Relaxed structures from a DFT study of an adlayer of SiH3 on Co/Si-terminated CoSi(100)

They can include metastable forms and reference structures, such as a clean host or a free molecule. Learned potentials proposed many of the starting structures, and made any amorphous part.

A slab (Co48H18Si54), relaxed in rev-vdW-DF2 with the first 48 atoms held:
120
Lattice="12.4992 0 0 -3.1248 9.3744 0 0 0 25" pbc="T T F"
Co 0 2.219 6
Co 6.25 2.219 6
Co 3.125 5.344 6
Co 9.374 5.344 6
Co 0 8.469 6
Co 6.25 8.469 6
Si 0.983 0 6.055
Si 7.232 0 6.055
Si 4.107 3.125 6.055
Si 10.357 3.125 6.055
Si 0.983 6.25 6.055
Si 7.232 6.25 6.055
Si 4.687 0.58 6.874
Si 10.937 0.58 6.874
Co 2.468 1.562 6.929
Co 8.718 1.562 6.929
Si 1.562 3.704 6.874
Si 7.812 3.704 6.874
Co -0.657 4.687 6.929
Co 5.593 4.687 6.929
Si -1.562 6.829 6.874
Si 4.687 6.829 6.874
Co 2.468 7.812 6.929
Co 8.718 7.812 6.929
Co 4.687 2.468 8.21
Co 10.937 2.468 8.21
Co 1.562 5.593 8.21
Co 7.812 5.593 8.21
Co -1.562 8.718 8.21
Co 4.687 8.718 8.21
Si 0.58 1.562 8.264
Si 6.829 1.562 8.264
Si 3.704 4.687 8.264
Si 9.954 4.687 8.264
Si 0.58 7.812 8.264
Si 6.829 7.812 8.264
Co 5.344 0 9.139
Co 11.594 0 9.139
Si 3.125 0.983 9.084
Si 9.374 0.983 9.084
Co 2.219 3.125 9.139
Co 8.469 3.125 9.139
Si 0 4.107 9.084
Si 6.25 4.107 9.084
Co -0.906 6.25 9.139
Co 5.344 6.25 9.139
Si 3.125 7.232 9.084
Si 9.374 7.232 9.084
Co 0.002 2.215 10.437
Co 6.266 2.213 10.405
Co 3.119 5.336 10.433
Co 9.368 5.338 10.436
Co -0.011 8.464 10.437
Co 6.245 8.452 10.432
Si 0.988 0.003 10.517
Si 4.104 3.125 10.471
Si 10.359 3.119 10.498
Si 0.981 6.244 10.502
Si 7.233 6.24 10.495
Si 4.108 9.365 10.491
Si 4.699 0.554 11.289
Si 10.956 0.586 11.284
Co 8.736 1.54 11.314
Si 1.589 3.718 11.302
Si 7.831 3.708 11.291
Co -0.642 4.677 11.319
Co 5.61 4.678 11.304
Si 4.704 6.815 11.298
Si -1.539 6.853 11.296
Co 2.488 7.783 11.322
Co 8.745 7.79 11.316
Co 2.48 1.54 11.368
Co 4.698 2.437 12.545
Si 6.828 1.57 12.722
Co 10.976 2.487 12.733
Si 9.971 4.687 12.741
Co 1.607 5.649 12.729
Co 7.846 5.605 12.741
Si 6.846 7.784 12.734
Co 4.747 8.715 12.707
Si 0.608 1.58 12.766
Si 3.741 4.628 12.815
Si 0.597 7.864 12.762
Co -1.504 8.786 12.784
Si 9.447 0.84 13.391
Si 6.282 3.93 13.377
Si 0.065 3.996 13.405
Si 3.219 7.083 13.412
Si 9.461 7.102 13.397
Co 8.472 9.256 13.43
Co 8.486 3.037 13.456
Co 2.202 3.112 13.464
Co 5.378 6.113 13.488
Co -0.887 6.178 13.459
Co 2.32 9.271 13.459
Si 3.271 0.887 13.63
Si 4.009 9.2 14.95
H 5.401 0.041 15.017
Si 10.204 2.924 14.959
H 8.498 3.116 15.038
H 2.265 3.509 15.036
Si 7.088 6.022 14.975
Si 0.816 6.108 14.957
H -0.918 6.257 15.032
Si -2.357 9.244 14.956
H 8.398 9.269 14.995
H 5.345 6.188 15.057
Si 3.184 2.252 15.51
H 0.879 1.195 15.641
H 7.518 1.074 15.684
H 10.588 4.175 15.693
H 7.452 7.276 15.713
H 1.167 7.376 15.679
H 4.544 2.803 15.816
H 10.418 1.814 15.942
H 4.232 8.093 15.934
H 7.318 4.914 15.955
H 1.038 5.023 15.967
H -2.065 8.212 16.003
H 2.499 1.947 16.802

A slab (Co48H18Si54), relaxed in rev-vdW-DF2 with the first 48 atoms held:
120
Lattice="12.4992 0 0 -3.1248 9.3744 0 0 0 25" pbc="T T F"
Co 0 2.219 6
Co 6.25 2.219 6
Co 3.125 5.344 6
Co 9.374 5.344 6
Co 0 8.469 6
Co 6.25 8.469 6
Si 0.983 0 6.055
Si 7.232 0 6.055
Si 4.107 3.125 6.055
Si 10.357 3.125 6.055
Si 0.983 6.25 6.055
Si 7.232 6.25 6.055
Si 4.687 0.58 6.874
Si 10.937 0.58 6.874
Co 2.468 1.562 6.929
Co 8.718 1.562 6.929
Si 1.562 3.704 6.874
Si 7.812 3.704 6.874
Co -0.657 4.687 6.929
Co 5.593 4.687 6.929
Si -1.562 6.829 6.874
Si 4.687 6.829 6.874
Co 2.468 7.812 6.929
Co 8.718 7.812 6.929
Co 4.687 2.468 8.21
Co 10.937 2.468 8.21
Co 1.562 5.593 8.21
Co 7.812 5.593 8.21
Co -1.562 8.718 8.21
Co 4.687 8.718 8.21
Si 0.58 1.562 8.264
Si 6.829 1.562 8.264
Si 3.704 4.687 8.264
Si 9.954 4.687 8.264
Si 0.58 7.812 8.264
Si 6.829 7.812 8.264
Co 5.344 0 9.139
Co 11.594 0 9.139
Si 3.125 0.983 9.084
Si 9.374 0.983 9.084
Co 2.219 3.125 9.139
Co 8.469 3.125 9.139
Si 0 4.107 9.084
Si 6.25 4.107 9.084
Co -0.906 6.25 9.139
Co 5.344 6.25 9.139
Si 3.125 7.232 9.084
Si 9.374 7.232 9.084
Co 0.008 2.228 10.411
Co 6.255 2.215 10.434
Co 9.38 5.34 10.434
Co 3.132 5.353 10.411
Co 0.005 8.465 10.434
Co 6.257 8.478 10.411
Si 7.229 0.006 10.495
Si 4.11 3.117 10.495
Si 10.354 3.13 10.495
Si 7.234 6.242 10.495
Si 0.98 6.255 10.495
Si -2.14 9.367 10.495
Si 4.713 0.575 11.308
Si 10.951 0.566 11.287
Co 2.481 1.543 11.313
Si 1.577 3.691 11.287
Si 7.838 3.7 11.308
Co 5.605 4.668 11.313
Si -1.537 6.825 11.308
Si 4.701 6.816 11.287
Co 8.73 7.792 11.313
Co 8.725 1.54 11.37
Co -0.649 4.665 11.37
Co 2.476 7.79 11.37
Co 10.956 2.432 12.573
Co 1.581 5.557 12.574
Co 4.706 8.682 12.573
Si 0.58 1.606 12.748
Co 4.744 2.498 12.696
Si 3.705 4.731 12.748
Co 7.869 5.622 12.696
Si 6.829 7.856 12.748
Co -1.506 8.747 12.696
Si 6.875 1.499 12.839
Si 9.999 4.623 12.838
Si 0.625 7.748 12.839
Si 3.194 0.859 13.392
Co 2.301 3.031 13.445
Si 6.319 3.983 13.393
Co 5.426 6.156 13.444
Si 9.443 7.108 13.391
Co 8.552 9.28 13.445
Co 8.441 3.086 13.486
Co -0.936 6.211 13.485
Co 2.19 9.336 13.485
Si 9.49 0.832 13.554
Si 0.115 3.958 13.555
Si 3.24 7.083 13.556
Si 3.974 2.955 14.946
Si 7.097 6.081 14.946
Si -2.276 9.202 14.946
H 11.619 0.078 15.002
H 5.366 0.297 15.047
H 2.245 3.201 15.003
H 8.497 3.42 15.05
H 5.367 6.327 15.002
H -0.889 6.546 15.046
Si 8.724 1.842 15.483
Si -0.651 4.97 15.482
Si 2.472 8.095 15.483
H 1.259 1.075 15.672
H 4.384 4.203 15.67
H 7.507 7.329 15.67
H 4.164 1.863 15.954
H 7.283 4.989 15.954
H -2.091 8.108 15.954
H 7.477 1.418 16.184
H 10.602 4.539 16.182
H 1.224 7.668 16.183
H 9.819 2.057 16.478
H 0.438 5.2 16.481
H 3.56 8.323 16.484

A slab (Co48H21Si55), relaxed in rev-vdW-DF2 with the first 48 atoms held:
124
Lattice="12.4992 0 0 -3.1248 9.3744 0 0 0 25" pbc="T T F"
Co 0 2.219 6
Co 6.25 2.219 6
Co 3.125 5.344 6
Co 9.374 5.344 6
Co 0 8.469 6
Co 6.25 8.469 6
Si 0.983 0 6.055
Si 7.232 0 6.055
Si 4.107 3.125 6.055
Si 10.357 3.125 6.055
Si 0.983 6.25 6.055
Si 7.232 6.25 6.055
Si 4.687 0.58 6.874
Si 10.937 0.58 6.874
Co 2.468 1.562 6.929
Co 8.718 1.562 6.929
Si 1.562 3.704 6.874
Si 7.812 3.704 6.874
Co -0.657 4.687 6.929
Co 5.593 4.687 6.929
Si -1.562 6.829 6.874
Si 4.687 6.829 6.874
Co 2.468 7.812 6.929
Co 8.718 7.812 6.929
Co 4.687 2.468 8.21
Co 10.937 2.468 8.21
Co 1.562 5.593 8.21
Co 7.812 5.593 8.21
Co -1.562 8.718 8.21
Co 4.687 8.718 8.21
Si 0.58 1.562 8.264
Si 6.829 1.562 8.264
Si 3.704 4.687 8.264
Si 9.954 4.687 8.264
Si 0.58 7.812 8.264
Si 6.829 7.812 8.264
Co 5.344 0 9.139
Co 11.594 0 9.139
Si 3.125 0.983 9.084
Si 9.374 0.983 9.084
Co 2.219 3.125 9.139
Co 8.469 3.125 9.139
Si 0 4.107 9.084
Si 6.25 4.107 9.084
Co -0.906 6.25 9.139
Co 5.344 6.25 9.139
Si 3.125 7.232 9.084
Si 9.374 7.232 9.084
Co 0.022 2.22 10.408
Co 6.249 2.21 10.43
Co 3.108 5.337 10.437
Co 9.385 5.338 10.436
Co -0.008 8.45 10.427
Co 6.238 8.467 10.442
Si 4.101 3.125 10.492
Si 10.368 3.146 10.473
Si 0.971 6.222 10.516
Si 7.238 6.24 10.501
Si -2.141 9.366 10.488
Si 4.109 9.373 10.502
Si 4.701 0.581 11.277
Si 10.964 0.569 11.268
Co 2.486 1.533 11.314
Si 1.573 3.693 11.323
Si 7.835 3.721 11.28
Co 5.61 4.676 11.31
Si -1.541 6.812 11.302
Si 4.701 6.847 11.287
Co 2.487 7.79 11.317
Co 8.731 7.793 11.329
Co 8.713 1.572 11.35
Co -0.62 4.655 11.373
Co 10.96 2.435 12.536
Si 0.579 1.596 12.741
Si 6.84 1.559 12.73
Co 4.737 2.482 12.696
Si 3.705 4.689 12.726
Co 7.887 5.57 12.721
Si 0.584 7.814 12.71
Si 6.845 7.859 12.728
Co -1.528 8.736 12.703
Co 1.551 5.565 12.769
Co 4.737 8.772 12.771
Si 10.04 4.608 12.855
Si 3.202 0.842 13.396
Si 6.291 3.97 13.398
Si 3.172 7.089 13.387
Si 9.451 7.09 13.403
Co 2.237 9.285 13.445
Si 9.499 0.914 13.46
Co 2.304 3.007 13.461
Co 8.468 3.068 13.539
Co -0.894 6.196 13.472
Co 5.364 6.188 13.45
Co 8.503 9.301 13.493
Si 0.026 3.884 13.684
H 8.787 2.045 14.659
Si 7.089 6.256 14.809
Si 4.002 2.957 14.945
Si 0.846 6.217 14.947
Si -2.248 9.124 14.938
H 5.339 0.017 15.019
H 2.275 3.131 15.02
H 5.336 6.24 15.019
Si 3.921 9.153 14.974
H 11.666 0.097 15.061
H -0.873 6.228 15.059
Si 8.457 3.954 15.552
H 1.41 0.945 15.662
H 4.344 4.218 15.684
H 1.131 7.506 15.652
H 7.395 1 15.773
H 7.181 4.972 15.849
H 4.262 1.859 15.93
H 1.236 5.168 15.947
H 7.462 7.244 15.864
H -2.115 8.01 15.934
H 10.802 2.403 16.017
Si -0.536 3.363 15.983
H 9.489 4.962 15.958
H 4.094 8.028 15.951
H 0.605 2.695 16.682
H 8.097 3.174 16.786
H -0.946 4.524 16.827

A slab (Co48H21Si55), relaxed in rev-vdW-DF2 with the first 48 atoms held:
124
Lattice="12.4992 0 0 -3.1248 9.3744 0 0 0 25" pbc="T T F"
Co 0 2.219 6
Co 6.25 2.219 6
Co 3.125 5.344 6
Co 9.374 5.344 6
Co 0 8.469 6
Co 6.25 8.469 6
Si 0.983 0 6.055
Si 7.232 0 6.055
Si 4.107 3.125 6.055
Si 10.357 3.125 6.055
Si 0.983 6.25 6.055
Si 7.232 6.25 6.055
Si 4.687 0.58 6.874
Si 10.937 0.58 6.874
Co 2.468 1.562 6.929
Co 8.718 1.562 6.929
Si 1.562 3.704 6.874
Si 7.812 3.704 6.874
Co -0.657 4.687 6.929
Co 5.593 4.687 6.929
Si -1.562 6.829 6.874
Si 4.687 6.829 6.874
Co 2.468 7.812 6.929
Co 8.718 7.812 6.929
Co 4.687 2.468 8.21
Co 10.937 2.468 8.21
Co 1.562 5.593 8.21
Co 7.812 5.593 8.21
Co -1.562 8.718 8.21
Co 4.687 8.718 8.21
Si 0.58 1.562 8.264
Si 6.829 1.562 8.264
Si 3.704 4.687 8.264
Si 9.954 4.687 8.264
Si 0.58 7.812 8.264
Si 6.829 7.812 8.264
Co 5.344 0 9.139
Co 11.594 0 9.139
Si 3.125 0.983 9.084
Si 9.374 0.983 9.084
Co 2.219 3.125 9.139
Co 8.469 3.125 9.139
Si 0 4.107 9.084
Si 6.25 4.107 9.084
Co -0.906 6.25 9.139
Co 5.344 6.25 9.139
Si 3.125 7.232 9.084
Si 9.374 7.232 9.084
Co 0.019 2.221 10.405
Co 6.253 2.214 10.435
Co 3.109 5.335 10.439
Co 9.378 5.333 10.437
Co -0.008 8.451 10.425
Co 6.241 8.462 10.433
Si 4.106 3.123 10.496
Si 10.367 3.143 10.472
Si 0.969 6.22 10.515
Si 7.236 6.24 10.496
Si -2.141 9.369 10.487
Si 4.111 9.373 10.499
Si 4.701 0.587 11.274
Si 10.956 0.566 11.268
Co 2.493 1.534 11.311
Co 8.715 1.572 11.347
Si 1.573 3.691 11.32
Si 7.838 3.72 11.297
Co 5.609 4.681 11.319
Si -1.549 6.815 11.294
Si 4.704 6.845 11.287
Co 2.487 7.788 11.322
Co 8.735 7.789 11.316
Co -0.626 4.654 11.373
Co 10.961 2.438 12.537
Si 0.582 1.599 12.725
Si 6.854 1.561 12.735
Co 4.756 2.483 12.713
Si 3.706 4.676 12.73
Co 7.848 5.583 12.724
Si 0.577 7.811 12.699
Si 6.86 7.837 12.732
Co -1.526 8.743 12.698
Co 4.768 8.762 12.747
Si 10.011 4.611 12.841
Co 1.534 5.556 12.769
Si 3.203 0.844 13.399
Si 6.292 3.999 13.423
Si 3.16 7.045 13.376
Si 9.435 7.088 13.398
Co 2.241 9.286 13.437
Si 9.517 0.92 13.471
Co 2.306 3.006 13.459
Co -0.92 6.199 13.453
Co 5.355 6.186 13.46
Co 8.52 9.291 13.455
Co 8.491 3.025 13.58
Si 0.034 3.883 13.669
Si 3.94 8.98 14.845
H 9.013 3.717 14.855
Si 0.797 6.232 14.944
Si 7.081 6.186 14.941
Si -2.259 9.169 14.931
H 5.365 0.001 15.006
H 11.65 0.035 15.025
Si 3.994 2.961 14.955
H 2.262 3.132 15.017
H -0.916 6.232 15.042
H 5.35 6.218 15.04
Si 8.042 2.417 15.643
H 1.075 7.541 15.615
H 7.363 7.482 15.638
H 1.302 1.029 15.661
H 7.275 0.977 15.692
H 4.318 4.218 15.705
H 4.239 1.853 15.935
H 11.216 2.012 15.936
Si -0.587 3.33 15.925
H -2.068 8.064 15.926
H 7.375 5.147 15.973
H 1.152 5.215 15.984
H 4.198 8.141 16.057
H 6.914 3.059 16.396
H 10.956 4.339 16.489
H 9.043 1.992 16.667
H 0.578 3.207 16.857

A slab (Co48H21Si55), relaxed in rev-vdW-DF2 with the first 48 atoms held:
124
Lattice="12.4992 0 0 -3.1248 9.3744 0 0 0 25" pbc="T T F"
Co 0 2.219 6
Co 6.25 2.219 6
Co 3.125 5.344 6
Co 9.374 5.344 6
Co 0 8.469 6
Co 6.25 8.469 6
Si 0.983 0 6.055
Si 7.232 0 6.055
Si 4.107 3.125 6.055
Si 10.357 3.125 6.055
Si 0.983 6.25 6.055
Si 7.232 6.25 6.055
Si 4.687 0.58 6.874
Si 10.937 0.58 6.874
Co 2.468 1.562 6.929
Co 8.718 1.562 6.929
Si 1.562 3.704 6.874
Si 7.812 3.704 6.874
Co -0.657 4.687 6.929
Co 5.593 4.687 6.929
Si -1.562 6.829 6.874
Si 4.687 6.829 6.874
Co 2.468 7.812 6.929
Co 8.718 7.812 6.929
Co 4.687 2.468 8.21
Co 10.937 2.468 8.21
Co 1.562 5.593 8.21
Co 7.812 5.593 8.21
Co -1.562 8.718 8.21
Co 4.687 8.718 8.21
Si 0.58 1.562 8.264
Si 6.829 1.562 8.264
Si 3.704 4.687 8.264
Si 9.954 4.687 8.264
Si 0.58 7.812 8.264
Si 6.829 7.812 8.264
Co 5.344 0 9.139
Co 11.594 0 9.139
Si 3.125 0.983 9.084
Si 9.374 0.983 9.084
Co 2.219 3.125 9.139
Co 8.469 3.125 9.139
Si 0 4.107 9.084
Si 6.25 4.107 9.084
Co -0.906 6.25 9.139
Co 5.344 6.25 9.139
Si 3.125 7.232 9.084
Si 9.374 7.232 9.084
Co -0.006 2.219 10.443
Co 6.246 2.206 10.419
Co 3.109 5.333 10.43
Co 9.379 5.335 10.437
Co -0.014 8.451 10.422
Co 6.249 8.465 10.436
Si 4.099 3.123 10.486
Si 10.367 3.126 10.522
Si 0.97 6.213 10.514
Si 7.237 6.247 10.495
Si -2.148 9.371 10.495
Si 4.111 9.363 10.487
Si 4.705 0.577 11.271
Si 10.971 0.605 11.298
Co 2.484 1.533 11.313
Co 8.75 1.544 11.306
Si 1.566 3.694 11.333
Si 7.826 3.721 11.268
Co 5.604 4.676 11.299
Si -1.542 6.819 11.296
Si 4.705 6.836 11.282
Co 2.484 7.783 11.312
Co 8.738 7.8 11.32
Co -0.63 4.645 11.384
Si 6.846 1.546 12.698
Co 4.752 2.477 12.674
Si 3.709 4.693 12.723
Co 1.553 5.576 12.747
Co 7.864 5.617 12.729
Si 0.579 7.819 12.671
Si 6.857 7.817 12.739
Co -1.528 8.744 12.718
Co 4.732 8.736 12.726
Si 0.595 1.622 12.764
Co 10.977 2.523 12.814
Si 9.993 4.683 12.792
Si 3.219 0.836 13.395
Si 9.458 0.847 13.38
Co 8.437 3.029 13.402
Si 6.31 3.979 13.374
Co 5.366 6.168 13.446
Si 3.184 7.08 13.392
Si 9.447 7.107 13.402
Co 2.258 9.28 13.438
Co 2.344 3 13.458
Co -0.888 6.186 13.47
Co 8.501 9.309 13.469
Si 0.138 3.921 13.848
Si 4.088 2.95 14.92
Si 7.079 6.07 14.949
Si 0.811 6.447 14.926
Si -2.271 9.145 14.949
Si 3.975 9.178 14.946
H 5.406 0.07 15.008
Si 10 2.883 14.982
H 2.377 3.09 15.005
H 8.276 3.081 14.954
H 5.362 6.245 15.023
H 11.647 0.037 15.05
H -0.904 6.189 15.057
H 0.881 7.777 15.606
H 1.355 0.983 15.668
H 7.485 1.046 15.688
H 10.29 4.144 15.744
H 4.401 4.211 15.666
H 7.448 7.323 15.685
H 4.337 1.849 15.904
H 7.296 4.96 15.932
H 1.45 5.524 15.916
H -2.111 8.032 15.94
H 4.162 8.068 15.935
H 10.059 1.761 15.97
Si 0.22 3.624 16.312
H -0.399 2.299 16.639
H 1.616 3.533 16.846
H -0.503 4.654 17.124

A slab (Co48H21Si55), relaxed in rev-vdW-DF2 with the first 48 atoms held:
124
Lattice="12.4992 0 0 -3.1248 9.3744 0 0 0 25" pbc="T T F"
Co 0 2.219 6
Co 6.25 2.219 6
Co 3.125 5.344 6
Co 9.374 5.344 6
Co 0 8.469 6
Co 6.25 8.469 6
Si 0.983 0 6.055
Si 7.232 0 6.055
Si 4.107 3.125 6.055
Si 10.357 3.125 6.055
Si 0.983 6.25 6.055
Si 7.232 6.25 6.055
Si 4.687 0.58 6.874
Si 10.937 0.58 6.874
Co 2.468 1.562 6.929
Co 8.718 1.562 6.929
Si 1.562 3.704 6.874
Si 7.812 3.704 6.874
Co -0.657 4.687 6.929
Co 5.593 4.687 6.929
Si -1.562 6.829 6.874
Si 4.687 6.829 6.874
Co 2.468 7.812 6.929
Co 8.718 7.812 6.929
Co 4.687 2.468 8.21
Co 10.937 2.468 8.21
Co 1.562 5.593 8.21
Co 7.812 5.593 8.21
Co -1.562 8.718 8.21
Co 4.687 8.718 8.21
Si 0.58 1.562 8.264
Si 6.829 1.562 8.264
Si 3.704 4.687 8.264
Si 9.954 4.687 8.264
Si 0.58 7.812 8.264
Si 6.829 7.812 8.264
Co 5.344 0 9.139
Co 11.594 0 9.139
Si 3.125 0.983 9.084
Si 9.374 0.983 9.084
Co 2.219 3.125 9.139
Co 8.469 3.125 9.139
Si 0 4.107 9.084
Si 6.25 4.107 9.084
Co -0.906 6.25 9.139
Co 5.344 6.25 9.139
Si 3.125 7.232 9.084
Si 9.374 7.232 9.084
Co 0.016 2.223 10.409
Co 6.242 2.212 10.432
Co 3.114 5.337 10.441
Co 9.404 5.342 10.413
Co -0.01 8.456 10.429
Co 6.24 8.47 10.439
Si 4.104 3.122 10.508
Si 10.367 3.145 10.472
Si 0.971 6.22 10.52
Si 7.239 6.259 10.469
Si -2.146 9.369 10.49
Si 4.111 9.364 10.513
Si 4.707 0.596 11.285
Si 10.947 0.552 11.288
Co 2.489 1.534 11.313
Si 1.569 3.696 11.325
Si 7.832 3.696 11.268
Co 5.598 4.681 11.327
Si -1.546 6.816 11.301
Si 4.718 6.85 11.299
Co 2.485 7.79 11.31
Co 8.723 7.808 11.311
Co 8.714 1.55 11.351
Co -0.622 4.654 11.385
Co 10.953 2.434 12.533
Co 7.851 5.566 12.554
Si 0.571 1.59 12.737
Si 6.853 1.585 12.748
Si 3.706 4.68 12.746
Si 0.584 7.819 12.713
Co -1.533 8.741 12.704
Co 4.771 2.519 12.758
Co 1.556 5.571 12.78
Co 4.776 8.762 12.785
Si 10.007 4.632 12.854
Si 6.883 7.76 12.877
Si 3.212 0.845 13.384
Si 3.18 7.099 13.367
Si 9.414 7.077 13.375
Co 2.25 9.291 13.436
Si 9.503 0.924 13.482
Co 2.292 2.999 13.45
Co 8.469 3.08 13.513
Si 6.344 4.058 13.485
Co 5.36 6.142 13.487
Co -0.909 6.216 13.468
Co 8.512 9.274 13.504
Si 0.018 3.886 13.675
H 8.884 2.134 14.678
H 4.876 6.363 14.921
H 5.353 0.015 15.012
Si 3.961 2.909 14.972
H 2.245 3.105 15.012
Si 0.829 6.205 14.956
Si -2.251 9.123 14.95
Si 3.932 9.159 14.973
H 11.647 0.049 15.068
H -0.871 6.253 15.06
Si 8.077 4.09 15.523
Si 6.386 5.843 15.596
H 1.154 7.496 15.639
H 1.37 0.963 15.671
H 4.271 4.151 15.747
H 7.417 1.008 15.76
H 9.22 4.975 15.942
H 7.197 7.082 15.865
H -2.086 8.009 15.937
H 4.181 1.797 15.952
H 10.937 2.211 15.986
Si -0.577 3.339 15.96
H 1.178 5.161 15.975
H 4.084 8.041 15.962
H 0.63 2.895 16.724
H 7.769 3.164 16.666
H -1.192 4.481 16.7
H 5.582 5.579 16.838

A slab (Co48H24Si56), relaxed in rev-vdW-DF2 with the first 48 atoms held:
128
Lattice="12.4992 0 0 -3.1248 9.3744 0 0 0 25" pbc="T T F"
Co 0 2.219 6
Co 6.25 2.219 6
Co 3.125 5.344 6
Co 9.374 5.344 6
Co 0 8.469 6
Co 6.25 8.469 6
Si 0.983 0 6.055
Si 7.232 0 6.055
Si 4.107 3.125 6.055
Si 10.357 3.125 6.055
Si 0.983 6.25 6.055
Si 7.232 6.25 6.055
Si 4.687 0.58 6.874
Si 10.937 0.58 6.874
Co 2.468 1.562 6.929
Co 8.718 1.562 6.929
Si 1.562 3.704 6.874
Si 7.812 3.704 6.874
Co -0.657 4.687 6.929
Co 5.593 4.687 6.929
Si -1.562 6.829 6.874
Si 4.687 6.829 6.874
Co 2.468 7.812 6.929
Co 8.718 7.812 6.929
Co 4.687 2.468 8.21
Co 10.937 2.468 8.21
Co 1.562 5.593 8.21
Co 7.812 5.593 8.21
Co -1.562 8.718 8.21
Co 4.687 8.718 8.21
Si 0.58 1.562 8.264
Si 6.829 1.562 8.264
Si 3.704 4.687 8.264
Si 9.954 4.687 8.264
Si 0.58 7.812 8.264
Si 6.829 7.812 8.264
Co 5.344 0 9.139
Co 11.594 0 9.139
Si 3.125 0.983 9.084
Si 9.374 0.983 9.084
Co 2.219 3.125 9.139
Co 8.469 3.125 9.139
Si 0 4.107 9.084
Si 6.25 4.107 9.084
Co -0.906 6.25 9.139
Co 5.344 6.25 9.139
Si 3.125 7.232 9.084
Si 9.374 7.232 9.084
Co 0.017 2.225 10.418
Co 6.238 2.211 10.438
Co 3.11 5.336 10.437
Co 9.404 5.343 10.409
Co -0.012 8.469 10.418
Co 6.246 8.466 10.43
Si 0.981 0.016 10.483
Si 4.099 3.11 10.525
Si 10.368 3.143 10.482
Si 0.963 6.226 10.518
Si 7.242 6.248 10.463
Si 4.107 9.362 10.507
Si 4.707 0.596 11.296
Si 10.953 0.553 11.291
Co 8.715 1.541 11.335
Si 1.566 3.699 11.323
Si 7.837 3.68 11.275
Co 5.593 4.67 11.328
Si -1.562 6.818 11.295
Si 4.717 6.842 11.28
Co 2.479 7.788 11.304
Co 8.711 7.813 11.323
Co 2.51 1.53 11.362
Co -0.638 4.659 11.395
Co 7.859 5.545 12.535
Co 10.962 2.42 12.56
Co -1.598 8.747 12.643
Si 3.706 4.688 12.743
Si 0.55 7.871 12.693
Si 0.576 1.588 12.757
Si 6.848 1.57 12.765
Co 4.743 2.505 12.805
Co 1.552 5.598 12.753
Si 6.888 7.745 12.827
Co 4.788 8.734 12.759
Si 9.997 4.627 12.891
Si 3.18 7.087 13.349
Si 9.498 0.911 13.447
Co 2.264 3.044 13.434
Si 9.42 7.077 13.414
Co 2.283 9.285 13.421
Si 3.204 0.809 13.545
Co 8.488 3.005 13.53
Si 6.351 4.043 13.481
Co -0.914 6.241 13.456
Co 5.388 6.156 13.468
Co 8.498 9.208 13.599
Si 0.037 3.932 13.675
H 8.92 2.449 14.895
Si 0.83 6.302 14.919
H 4.947 6.417 14.893
H 5.394 0.085 14.986
H 2.858 0.479 15.027
Si 3.916 3.02 14.992
H 2.217 3.079 15.016
H -0.883 6.347 15.033
Si 3.931 9.018 14.958
Si -2.173 9.274 14.97
Si 6.476 5.668 15.431
H 7.851 6.281 15.494
Si 7.695 3.527 15.624
H 1.115 7.606 15.591
H 0.984 1.183 15.743
H 4.194 4.315 15.696
Si 7.581 9.136 15.711
H 7.571 0.767 15.783
H 3.93 7.861 15.918
H 6.602 8.009 15.885
H -1.789 8.19 15.925
H 4.179 1.965 16.023
H 11.093 2.327 16.044
Si -0.534 3.528 15.98
H 1.192 5.281 15.955
H 9.806 0.913 16.073
H 6.818 2.541 16.323
H 8.641 4.084 16.647
H -1.321 4.652 16.573
H 5.85 5.699 16.797
H 0.648 3.254 16.855
H 8.499 9.046 16.907
